Relaxed surfaces of CrSe2 (P-3m1)

Miller indices refer to the conventional cell with roughly a = 3.5 Å, c = 6.1 Å. A slab's termination, or an adsorbate's site, needn't be the most stable one. Unless it was free, the lattice is the bulk crystal's, which may come from another functional.

A (0001) slab (2 Cr and 4 Se atoms, net moment 4.3 μB), relaxed in RPBE:
6
Lattice="3.5335 0 0 -1.7667 3.0601 0 0 0 22.9627" pbc="T T F"
Se 1.767 1.02 5.903
Cr 0 0 7.384
Se 0 2.04 8.865
Se 1.767 1.02 14.098
Cr 0 0 15.578
Se 0 2.04 17.059

A (0001) slab with O added as an adsorbate (6 Cr, 1 O and 12 Se atoms, net moment 13 μB), relaxed in RPBE with the first 9 atoms held:
19
Lattice="0 6.1201 0 -5.3002 3.0601 0 0 0 22.9627" pbc="T T F"
Se -1.767 1.02 4.653
Se -3.533 4.08 4.653
Se 0 4.08 4.653
Cr 0 0 6.134
Cr -1.767 3.06 6.134
Cr -3.533 6.12 6.134
Se -3.533 2.04 7.615
Se 0 2.04 7.615
Se -1.767 5.1 7.615
Se -1.691 1.045 12.874
Se 0 3.966 12.917
Se -3.61 4.105 12.874
Cr -1.938 3.109 14.335
Cr 0 5.954 14.335
Cr -3.363 6.169 14.335
Se 0 2.039 15.671
Se -1.759 5.07 15.883
Se -3.542 8.13 15.883
O 0 2.028 17.348

A (0001) slab (6 Cr and 12 Se atoms, net moment 13 μB), relaxed in RPBE with the first 9 atoms held:
18
Lattice="0 6.1201 0 -5.3002 3.0601 0 0 0 22.9627" pbc="T T F"
Se -1.767 1.02 4.653
Se -3.533 4.08 4.653
Se 0 4.08 4.653
Cr 0 0 6.134
Cr -1.767 3.06 6.134
Cr -3.533 6.12 6.134
Se -3.533 2.04 7.615
Se 0 2.04 7.615
Se -1.767 5.1 7.615
Se -1.743 1.072 12.878
Se -3.558 4.132 12.878
Se 0 4.086 12.923
Cr 0 0.004 14.377
Cr -1.847 3.112 14.376
Cr -3.454 6.172 14.376
Se 0 2.092 15.79
Se -3.544 2.069 15.888
Se -1.756 5.129 15.888

A (0001) slab with O2H added as an adsorbate (6 Cr, 1 H, 2 O and 12 Se atoms, net moment 13.6 μB), relaxed in RPBE with the first 9 atoms held:
21
Lattice="0 6.1201 0 -5.3002 3.0601 0 0 0 22.9627" pbc="T T F"
Se -1.767 1.02 4.653
Se -3.533 4.08 4.653
Se 0 4.08 4.653
Cr 0 0 6.134
Cr -1.767 3.06 6.134
Cr -3.533 6.12 6.134
Se -3.533 2.04 7.615
Se 0 2.04 7.615
Se -1.767 5.1 7.615
Se -3.48 4.114 12.876
Se -0.074 4.196 12.881
Se -1.844 7.094 12.909
Cr -1.712 2.932 14.339
Cr -5.207 3.266 14.343
Cr -3.78 6.163 14.341
Se -1.797 5.139 15.514
Se -3.562 2.078 15.803
Se -0.037 2.084 15.953
O -1.798 4.826 17.42
O -1.765 6.049 18.188
H -2.72 6.205 18.343

A (0001) slab with O added as an adsorbate (6 Cr, 1 O and 12 Se atoms, net moment 13.1 μB), relaxed in RPBE with the first 9 atoms held:
19
Lattice="0 6.1201 0 -5.3002 3.0601 0 0 0 22.9627" pbc="T T F"
Se -1.767 1.02 4.653
Se -3.533 4.08 4.653
Se 0 4.08 4.653
Cr 0 0 6.134
Cr -1.767 3.06 6.134
Cr -3.533 6.12 6.134
Se -3.533 2.04 7.615
Se 0 2.04 7.615
Se -1.767 5.1 7.615
Se -1.961 7.156 12.949
Se -3.569 4.007 12.955
Se -0.041 4.194 12.952
Cr -0.185 0.198 14.405
Cr -1.656 3.067 14.401
Cr -3.732 5.974 14.399
Se -3.625 8.181 15.726
Se -1.86 5.117 15.837
Se -0.09 2.062 16.029
O -3.623 8.179 17.403

A (0001) slab (6 Cr and 12 Se atoms, net moment 13 μB), relaxed in RPBE with the first 9 atoms held:
18
Lattice="0 6.1201 0 -5.3002 3.0601 0 0 0 22.9627" pbc="T T F"
Se -1.767 1.02 4.653
Se -3.533 4.08 4.653
Se 0 4.08 4.653
Cr 0 0 6.134
Cr -1.767 3.06 6.134
Cr -3.533 6.12 6.134
Se -3.533 2.04 7.615
Se 0 2.04 7.615
Se -1.767 5.1 7.615
Se -3.623 3.989 12.956
Se -0.152 4.1 12.956
Se -1.981 7.049 12.956
Cr -0.152 0.098 14.446
Cr -1.789 2.931 14.44
Cr -3.815 5.99 14.44
Se -1.919 5.046 15.826
Se -3.685 8.106 15.827
Se -0.152 1.988 16.053
